Relaxed crystal structures

Sn2P2S6 (P21/c), relaxed in r2SCAN:
{"group": "P2_1/c", "cell": {"a": 6.57, "b": 7.632, "c": 11.498, "beta": 123.76}, "sites": [["Sn", "4e", 0.2403, 0.1449, 0.2836], ["P", "4e", 0.1245, 0.6054, 0.0707], ["S", "4e", 0.0969, 0.202, 0.9403], ["S", "4e", 0.2981, 0.6873, 0.9782], ["S", "4e", 0.3548, 0.0009, 0.7616]]}

Tl2P2S6 (Immm), relaxed in r2SCAN:
{"group": "Immm", "cell": {"a": 6.977, "b": 8.072, "c": 9.08}, "sites": [["Tl", "4g", 0, 0.2593, 0], ["P", "4i", 0, 0, 0.3374], ["S", "4h", 0, 0.1925, 0.5], ["S", "8m", 0.2405, 0, 0.2228]]}

Ag4P2S7 (C2/c), relaxed in r2SCAN:
{"group": "C2/c", "cell": {"a": 10.88, "b": 6.539, "c": 16.351, "beta": 106.84}, "sites": [["Ag", "8f", 0.0398, 0.214, 0.0532], ["Ag", "8f", 0.2417, 0.2082, 0.6614], ["P", "8f", 0.1087, 0.1778, 0.8567], ["S", "4e", 0, -0.0021, 0.25], ["S", "8f", 0.0045, 0.366, 0.5996], ["S", "8f", 0.1729, 0.0638, 0.4359], ["S", "8f", 0.2442, 0.1789, 0.1765]]}
